Relaxed crystal structures

AcCu2Si2 (I4/mmm), relaxed in r2SCAN:
{"group": "I4/mmm", "cell": {"a": 4.277, "c": 9.917}, "sites": [["Ac", "2a", 0, 0, 0], ["Cu", "4d", 0, 0.5, 0.25], ["Si", "4e", 0, 0, 0.3737]]}

NaCu2Si2 (I4/mmm), relaxed in r2SCAN:
{"group": "I4/mmm", "cell": {"a": 4.011, "c": 9.771}, "sites": [["Na", "2a", 0, 0, 0], ["Cu", "4d", 0, 0.5, 0.25], ["Si", "4e", 0, 0, 0.3793]]}

Ca2Cu2Si (I4/mmm), relaxed in r2SCAN:
{"group": "I4/mmm", "cell": {"a": 3.392, "c": 17.887}, "sites": [["Si", "2a", 0, 0, 0], ["Cu", "4d", 0, 0.5, 0.25], ["Ca", "4e", 0, 0, 0.3921]]}
